Relaxed structures: Pm-3m KMgF3(100) on P63/mmc K3P(0001)

5 cells of KMgF3(100) on 3 of K3P(0001), with [011] along [11-20]; the film is strained by +5.0% and +1.0% in the plane and −1.4% along its normal. The learned potential PET-MAD placed the film on the substrate, for up to three pairs of terminations. DFT then relaxed up to 6 Å on each side of the interface, with the rest of the substrate held and the rest of the film rigid, and the same atoms of each slab alone.

The interface (75 F, 70 K, 25 Mg and 15 P atoms), relaxed in r2SCAN+rVV10:
185
Lattice="5.6418 0 0 -2.8209 14.6578 0 0 0 56" pbc="T T F"
K 0.009 3.259 6.719
K 2.83 8.145 6.719
K 0.009 13.031 6.719
K 0.009 -0.001 8.462
P 2.817 1.619 8.478
K 2.83 4.884 8.462
P -0.004 6.505 8.478
K 0.009 9.77 8.462
P 2.817 11.391 8.478
K -0.001 3.256 10.171
K 2.82 8.141 10.171
K -0.001 13.027 10.171
K 2.821 1.629 11.801
K 0 6.515 11.801
K 2.821 11.4 11.801
K 0 0 13.484
P 0 3.257 13.484
K 2.821 4.886 13.484
P 2.821 8.143 13.484
K 0 9.772 13.484
P 0 13.029 13.484
K 2.821 1.629 15.167
K 0 6.515 15.167
K 2.821 11.4 15.167
K 0 3.257 16.784
K 2.821 8.143 16.784
K 0 13.029 16.784
K 0 0 18.467
P 2.821 1.629 18.467
K 2.821 4.886 18.467
P 0 6.515 18.467
K 0 9.772 18.467
P 2.821 11.4 18.467
K 0 3.257 20.151
K 2.821 8.143 20.151
K 0 13.029 20.151
K 2.821 1.629 21.768
K 0 6.515 21.768
K 2.821 11.4 21.768
K 0 0 23.451
P 0 3.257 23.451
K 2.821 4.886 23.451
P 2.821 8.143 23.451
K 0 9.772 23.451
P 0 13.029 23.451
K 2.821 1.629 25.134
K 0 6.515 25.134
K 2.821 11.4 25.134
K 2.761 8.133 26.618
K 0.126 13.215 26.663
K -0.034 3.157 26.993
K 0.176 9.79 27.605
P 3.242 11.526 28.22
P 3.44 1.037 28.528
P 4.308 6.508 28.603
K 0.636 0.048 29.244
K 0.714 12.479 29.727
K 3.802 3.663 29.847
K 1.351 6.293 29.759
K 3.745 9.231 30.061
Mg 3.667 0.667 31.34
F 2.242 13.697 31.528
F 5.205 2.104 31.642
Mg 3.956 6.402 31.554
F -0.442 10.774 31.627
Mg -1.984 12.247 31.584
F -0.614 13.722 31.566
F -0.313 4.928 31.703
F 2.423 4.907 31.674
F 2.342 7.896 31.7
F 2.365 2.12 31.782
Mg 0.983 3.449 31.841
F -0.382 7.935 31.793
F 2.32 10.751 31.756
Mg 0.959 9.354 31.872
K 0.907 0.505 33.525
F 3.754 0.539 33.537
F 3.825 6.404 33.585
F -1.908 12.265 33.581
K 0.898 12.403 33.589
K 3.795 3.447 33.672
F 0.954 3.518 33.721
K 1.017 6.394 33.678
K 3.777 9.347 33.727
F 0.952 9.368 33.737
Mg 3.761 0.555 35.541
F 2.365 2.017 35.597
F 5.179 2.012 35.588
Mg 0.959 3.473 35.632
F -0.444 4.956 35.618
F 2.382 4.953 35.603
Mg 3.794 6.409 35.579
F -0.449 7.883 35.61
F 2.379 7.881 35.594
Mg 0.954 9.364 35.642
F -0.47 10.826 35.599
F 2.364 10.82 35.615
Mg -1.885 12.291 35.574
F -0.477 13.749 35.563
F 2.345 13.743 35.566
K 0.953 0.555 37.552
F 3.774 0.555 37.552
F 0.953 3.487 37.552
K 3.774 3.487 37.552
K 0.953 6.418 37.552
F 3.774 6.418 37.552
F 0.953 9.35 37.552
K 3.774 9.35 37.552
F -1.868 12.282 37.552
K 0.953 12.282 37.552
Mg 3.774 0.555 39.501
F 2.363 2.021 39.501
F 5.184 2.021 39.501
Mg 0.953 3.487 39.501
F -0.458 4.953 39.501
F 2.363 4.953 39.501
Mg 3.774 6.418 39.501
F -0.458 7.884 39.501
F 2.363 7.884 39.501
Mg 0.953 9.35 39.501
F -0.458 10.816 39.501
F 2.363 10.816 39.501
Mg -1.868 12.282 39.501
F -0.458 13.747 39.501
F 2.363 13.747 39.501
K 0.953 0.555 41.449
F 3.774 0.555 41.449
F 0.953 3.487 41.449
K 3.774 3.487 41.449
K 0.953 6.418 41.449
F 3.774 6.418 41.449
F 0.953 9.35 41.449
K 3.774 9.35 41.449
F -1.868 12.282 41.449
K 0.953 12.282 41.449
Mg 3.774 0.555 43.397
F 2.363 2.021 43.397
F 5.184 2.021 43.397
Mg 0.953 3.487 43.397
F -0.458 4.953 43.397
F 2.363 4.953 43.397
Mg 3.774 6.418 43.397
F -0.458 7.884 43.397
F 2.363 7.884 43.397
Mg 0.953 9.35 43.397
F -0.458 10.816 43.397
F 2.363 10.816 43.397
Mg -1.868 12.282 43.397
F -0.458 13.747 43.397
F 2.363 13.747 43.397
K 0.951 0.554 45.334
K 3.772 3.485 45.334
K 0.951 6.417 45.334
K 3.772 9.348 45.334
K 0.951 12.28 45.334
F 3.773 0.557 45.353
F 0.952 3.488 45.353
F 3.773 6.42 45.353
F 0.952 9.351 45.353
F -1.869 12.283 45.353
Mg 3.773 0.556 47.319
F 2.364 2.023 47.297
F 5.186 2.022 47.297
Mg 0.952 3.488 47.319
F -0.457 4.954 47.297
F 2.365 4.953 47.297
Mg 3.773 6.419 47.319
F -0.456 7.885 47.297
F 2.364 7.886 47.297
Mg 0.952 9.351 47.319
F -0.457 10.817 47.297
F 2.365 10.816 47.297
Mg -1.869 12.282 47.319
F -0.456 13.748 47.297
F 2.364 13.749 47.297
K 0.955 0.558 49.155
K 3.775 3.49 49.155
K 0.955 6.421 49.155
K 3.775 9.353 49.155
K 0.955 12.284 49.155
F 3.772 0.558 49.266
F 0.951 3.49 49.266
F 3.772 6.421 49.266
F 0.951 9.353 49.266
F -1.87 12.284 49.266

The strained slab of Pm-3m KMgF3(100) alone (75 F, 25 K and 25 Mg atoms), relaxed in r2SCAN+rVV10:
125
Lattice="5.6418 0 0 -2.8209 14.6578 0 0 0 30.72" pbc="T T F"
F 2.361 2.023 6.542
F 5.181 2.025 6.544
F -0.46 4.954 6.542
F 2.36 4.956 6.544
F -0.461 7.888 6.544
F 2.361 7.886 6.542
F -0.46 10.817 6.542
F 2.36 10.819 6.544
F 2.361 13.749 6.542
F -0.461 13.751 6.544
Mg 3.773 0.557 6.644
Mg 0.952 3.489 6.644
Mg 3.773 6.421 6.644
Mg 0.952 9.352 6.644
Mg -1.869 12.284 6.644
K 0.952 0.559 8.495
K 3.773 3.491 8.495
K 0.952 6.422 8.495
K 3.773 9.354 8.495
K 0.952 12.285 8.495
F 3.772 0.557 8.56
F 0.951 3.489 8.56
F 3.772 6.42 8.56
F 0.951 9.352 8.56
F -1.87 12.283 8.56
Mg 3.774 0.556 10.514
F 2.362 2.021 10.505
F 5.183 2.022 10.507
Mg 0.953 3.488 10.514
F -0.459 4.953 10.505
F 2.362 4.954 10.507
Mg 3.774 6.419 10.514
F -0.459 7.885 10.507
F 2.362 7.885 10.505
Mg 0.953 9.351 10.514
F -0.459 10.816 10.505
F 2.362 10.817 10.507
Mg -1.868 12.283 10.514
F -0.459 13.749 10.507
F 2.362 13.748 10.505
K 0.953 0.557 12.465
F 3.773 0.557 12.465
F 0.953 3.488 12.465
K 3.773 3.488 12.465
K 0.952 6.42 12.465
F 3.773 6.42 12.465
F 0.952 9.351 12.465
K 3.773 9.351 12.465
F -1.868 12.283 12.465
K 0.952 12.283 12.465
Mg 3.773 0.557 14.413
F 2.363 2.022 14.413
F 5.184 2.022 14.413
Mg 0.953 3.488 14.413
F -0.458 4.954 14.413
F 2.363 4.954 14.413
Mg 3.773 6.42 14.413
F -0.458 7.886 14.413
F 2.363 7.886 14.413
Mg 0.952 9.351 14.413
F -0.458 10.817 14.413
F 2.363 10.817 14.413
Mg -1.868 12.283 14.413
F -0.458 13.749 14.413
F 2.363 13.749 14.413
K 0.953 0.557 16.361
F 3.773 0.557 16.361
F 0.953 3.488 16.361
K 3.773 3.488 16.361
K 0.952 6.42 16.361
F 3.773 6.42 16.361
F 0.952 9.351 16.361
K 3.773 9.351 16.361
F -1.868 12.283 16.361
K 0.952 12.283 16.361
Mg 3.773 0.557 18.309
F 2.363 2.022 18.309
F 5.184 2.022 18.309
Mg 0.953 3.488 18.309
F -0.458 4.954 18.309
F 2.363 4.954 18.309
Mg 3.773 6.42 18.309
F -0.458 7.886 18.309
F 2.363 7.886 18.309
Mg 0.952 9.351 18.309
F -0.458 10.817 18.309
F 2.363 10.817 18.309
Mg -1.868 12.283 18.309
F -0.458 13.749 18.309
F 2.363 13.749 18.309
K 0.95 0.555 20.246
K 3.771 3.486 20.246
K 0.95 6.418 20.246
K 3.771 9.35 20.246
K 0.95 12.281 20.246
F 3.772 0.558 20.266
F 0.952 3.49 20.266
F 3.772 6.421 20.266
F 0.952 9.353 20.266
F -1.869 12.284 20.266
Mg 3.772 0.557 22.231
F 2.364 2.024 22.21
F 5.185 2.023 22.209
Mg 0.952 3.489 22.231
F -0.457 4.955 22.21
F 2.364 4.955 22.209
Mg 3.772 6.421 22.231
F -0.456 7.886 22.209
F 2.364 7.887 22.21
Mg 0.952 9.352 22.231
F -0.457 10.819 22.21
F 2.365 10.818 22.209
Mg -1.869 12.284 22.231
F -0.456 13.749 22.209
F 2.364 13.75 22.21
K 0.954 0.559 24.067
K 3.775 3.491 24.067
K 0.954 6.422 24.067
K 3.775 9.354 24.067
K 0.954 12.286 24.067
F 3.771 0.559 24.178
F 0.95 3.491 24.178
F 3.771 6.422 24.178
F 0.95 9.354 24.178
F -1.871 12.285 24.178

The interface (75 F, 70 K, 25 Mg and 15 P atoms), relaxed in r2SCAN+rVV10:
185
Lattice="5.6418 0 0 -2.8209 14.6578 0 0 0 57.6" pbc="T T F"
K 0.009 3.259 7.09
K 2.83 8.145 7.09
K 0.009 13.031 7.09
K 0.009 -0.001 8.832
P 2.817 1.619 8.848
K 2.83 4.884 8.832
P -0.004 6.505 8.848
K 0.009 9.77 8.832
P 2.817 11.391 8.848
K -0.001 3.256 10.541
K 2.82 8.141 10.541
K -0.001 13.027 10.541
K 2.821 1.629 12.171
K 0 6.515 12.171
K 2.821 11.4 12.171
K 0 0 13.854
P 0 3.257 13.854
K 2.821 4.886 13.854
P 2.821 8.143 13.854
K 0 9.772 13.854
P 0 13.029 13.854
K 2.821 1.629 15.538
K 0 6.515 15.538
K 2.821 11.4 15.538
K 0 3.257 17.155
K 2.821 8.143 17.155
K 0 13.029 17.155
K 0 0 18.838
P 2.821 1.629 18.838
K 2.821 4.886 18.838
P 0 6.515 18.838
K 0 9.772 18.838
P 2.821 11.4 18.838
K 0 3.257 20.521
K 2.821 8.143 20.521
K 0 13.029 20.521
K 2.821 1.629 22.138
K 0 6.515 22.138
K 2.821 11.4 22.138
K 0 0 23.821
P 0 3.257 23.821
K 2.821 4.886 23.821
P 2.821 8.143 23.821
K 0 9.772 23.821
P 0 13.029 23.821
K 2.821 1.629 25.505
K 0 6.515 25.505
K 2.821 11.4 25.505
K -0.037 3.116 27.073
K 2.806 8.388 27.178
K 0.045 12.814 27.158
K 2.626 4.81 28.26
K 0.327 0.011 28.742
P 3.077 1.614 28.746
P 2.698 11.372 28.838
P -0.274 6.439 28.866
K -0.27 9.768 29.53
K -0.438 3.504 30.366
K 2.424 7.446 30.392
K 0.711 13.307 30.48
F 1.964 6.819 32.838
F -0.925 9.71 32.847
F 1.8 0.811 32.937
F 4.728 3.771 32.873
K -0.816 6.767 32.868
K 1.877 9.874 32.908
F 1.68 12.754 32.902
K 4.616 0.921 33.01
K 1.948 3.742 32.959
K -1.173 12.619 33.015
Mg 4.706 3.845 34.823
F 0.494 5.301 34.799
F 3.308 5.304 34.814
Mg 1.907 6.784 34.79
F 0.48 8.241 34.821
F 3.295 8.243 34.839
Mg -0.959 9.688 34.795
F 3.214 11.174 34.816
Mg 1.819 0.891 34.855
F 0.445 2.375 34.872
F 3.264 2.373 34.857
F 0.4 11.181 34.853
Mg 1.772 12.656 34.852
F -2.445 14.095 34.901
F 0.383 14.098 34.938
F 1.829 0.925 36.808
K 4.655 0.916 36.817
K 1.862 3.85 36.795
F 4.683 3.859 36.788
K -0.951 6.777 36.778
F 1.867 6.764 36.776
F -0.974 9.704 36.779
K 1.85 9.696 36.786
K -1 12.618 36.815
F 1.832 12.606 36.805
Mg 1.847 0.908 38.746
F 0.437 2.374 38.746
F 3.258 2.374 38.746
Mg 4.668 3.84 38.746
F 0.437 5.306 38.746
F 3.258 5.306 38.746
Mg 1.847 6.771 38.746
F 0.437 8.237 38.746
F 3.258 8.237 38.746
Mg -0.974 9.703 38.746
F 0.437 11.169 38.746
F 3.258 11.169 38.746
Mg 1.847 12.634 38.746
F -2.384 14.1 38.746
F 0.437 14.1 38.746
F 1.847 0.908 40.695
K 4.668 0.908 40.695
K 1.847 3.84 40.695
F 4.668 3.84 40.695
K -0.974 6.771 40.695
F 1.847 6.771 40.695
F -0.974 9.703 40.695
K 1.847 9.703 40.695
K -0.974 12.634 40.695
F 1.847 12.634 40.695
Mg 1.847 0.908 42.643
F 0.437 2.374 42.643
F 3.258 2.374 42.643
Mg 4.668 3.84 42.643
F 0.437 5.306 42.643
F 3.258 5.306 42.643
Mg 1.847 6.771 42.643
F 0.437 8.237 42.643
F 3.258 8.237 42.643
Mg -0.974 9.703 42.643
F 0.437 11.169 42.643
F 3.258 11.169 42.643
Mg 1.847 12.634 42.643
F -2.384 14.1 42.643
F 0.437 14.1 42.643
F 1.847 0.908 44.591
K 4.668 0.908 44.591
K 1.847 3.84 44.591
F 4.668 3.84 44.591
K -0.974 6.771 44.591
F 1.847 6.771 44.591
F -0.974 9.703 44.591
K 1.847 9.703 44.591
K -0.974 12.634 44.591
F 1.847 12.634 44.591
Mg 1.851 0.908 46.541
F 3.257 2.375 46.549
Mg 4.671 3.84 46.541
F 0.436 5.307 46.549
Mg 1.85 6.771 46.541
F 3.257 8.238 46.549
Mg -0.97 9.703 46.541
F 0.436 11.17 46.549
Mg 1.85 12.634 46.541
F -2.385 14.101 46.549
F 0.435 2.371 46.551
F 3.256 5.302 46.551
F 0.435 8.234 46.551
F 3.255 11.165 46.551
F 0.435 14.097 46.551
F 1.848 0.909 48.495
F 4.669 3.84 48.495
F 1.848 6.772 48.495
F -0.973 9.703 48.495
F 1.848 12.635 48.495
K 4.667 0.908 48.556
K 1.846 3.839 48.556
K -0.975 6.771 48.556
K 1.846 9.703 48.556
K -0.975 12.634 48.556
Mg 1.846 0.909 50.412
Mg 4.667 3.841 50.412
Mg 1.846 6.772 50.412
Mg -0.975 9.704 50.412
Mg 1.846 12.635 50.412
F 0.432 2.372 50.513
F 3.256 2.376 50.512
F 0.435 5.307 50.512
F 3.253 5.304 50.513
F 0.432 8.235 50.513
F 3.256 8.239 50.512
F 0.435 11.171 50.512
F 3.253 11.167 50.513
F -2.386 14.102 50.512
F 0.432 14.098 50.513

The strained slab of Pm-3m KMgF3(100) alone (75 F, 25 K and 25 Mg atoms), relaxed in r2SCAN+rVV10:
125
Lattice="5.6418 0 0 -2.8209 14.6578 0 0 0 30.72" pbc="T T F"
F 1.837 0.893 6.544
F 4.657 3.825 6.544
F 1.837 6.756 6.544
F -0.984 9.688 6.544
F 1.837 12.619 6.544
K 4.659 0.893 6.654
K 1.838 3.825 6.654
K -0.983 6.756 6.654
K 1.838 9.688 6.654
K -0.983 12.619 6.654
Mg 1.837 0.893 8.486
F 0.427 2.358 8.515
F 3.248 2.358 8.516
Mg 4.658 3.824 8.486
F 0.427 5.29 8.516
F 3.248 5.29 8.515
Mg 1.837 6.756 8.486
F 0.427 8.221 8.515
F 3.248 8.221 8.516
Mg -0.983 9.687 8.486
F 0.427 11.153 8.516
F 3.248 11.153 8.515
Mg 1.837 12.619 8.486
F -2.394 14.084 8.516
F 0.427 14.084 8.515
F 1.837 0.892 10.456
K 4.659 0.893 10.473
K 1.838 3.825 10.473
F 4.658 3.824 10.456
K -0.983 6.756 10.473
F 1.837 6.755 10.456
F -0.984 9.687 10.456
K 1.838 9.688 10.473
K -0.983 12.619 10.473
F 1.837 12.618 10.456
Mg 1.838 0.892 12.412
F 0.427 2.358 12.412
F 3.248 2.358 12.412
Mg 4.659 3.824 12.412
F 0.427 5.29 12.412
F 3.248 5.29 12.412
Mg 1.838 6.755 12.412
F 0.427 8.221 12.412
F 3.248 8.221 12.412
Mg -0.983 9.687 12.412
F 0.427 11.153 12.412
F 3.248 11.153 12.412
Mg 1.838 12.618 12.412
F -2.393 14.084 12.412
F 0.427 14.084 12.412
F 1.838 0.892 14.36
K 4.659 0.892 14.36
K 1.838 3.824 14.36
F 4.659 3.824 14.36
K -0.983 6.755 14.36
F 1.838 6.755 14.36
F -0.983 9.687 14.36
K 1.838 9.687 14.36
K -0.983 12.618 14.36
F 1.838 12.618 14.36
Mg 1.838 0.892 16.308
F 0.427 2.358 16.308
F 3.248 2.358 16.308
Mg 4.659 3.824 16.308
F 0.427 5.29 16.308
F 3.248 5.29 16.308
Mg 1.838 6.755 16.308
F 0.427 8.221 16.308
F 3.248 8.221 16.308
Mg -0.983 9.687 16.308
F 0.427 11.153 16.308
F 3.248 11.153 16.308
Mg 1.838 12.618 16.308
F -2.393 14.084 16.308
F 0.427 14.084 16.308
F 1.838 0.892 18.257
K 4.659 0.892 18.257
K 1.838 3.824 18.257
F 4.659 3.824 18.257
K -0.983 6.755 18.257
F 1.838 6.755 18.257
F -0.983 9.687 18.257
K 1.838 9.687 18.257
K -0.983 12.618 18.257
F 1.838 12.618 18.257
Mg 1.841 0.892 20.206
F 0.425 2.355 20.216
F 3.247 2.359 20.215
Mg 4.662 3.824 20.206
F 0.426 5.291 20.215
F 3.246 5.286 20.216
Mg 1.841 6.755 20.206
F 0.425 8.218 20.216
F 3.247 8.222 20.215
Mg -0.98 9.687 20.206
F 3.246 11.149 20.216
F 0.426 11.154 20.215
Mg 1.841 12.618 20.206
F -2.395 14.085 20.215
F 0.425 14.081 20.216
F 1.839 0.893 22.16
K 4.657 0.892 22.221
K 1.837 3.823 22.221
F 4.659 3.824 22.16
K -0.984 6.755 22.221
F 1.838 6.756 22.16
F -0.982 9.687 22.16
K 1.837 9.687 22.221
K -0.984 12.618 22.221
F 1.839 12.619 22.16
Mg 1.837 0.893 24.077
Mg 4.658 3.825 24.077
Mg 1.837 6.756 24.077
Mg -0.984 9.688 24.077
Mg 1.837 12.619 24.077
F 0.422 2.356 24.178
F 3.247 2.36 24.178
F 0.426 5.291 24.178
F 3.243 5.288 24.178
F 0.422 8.219 24.178
F 3.246 8.223 24.178
F 0.426 11.155 24.178
F 3.243 11.151 24.178
F -2.395 14.086 24.178
F 0.422 14.082 24.178
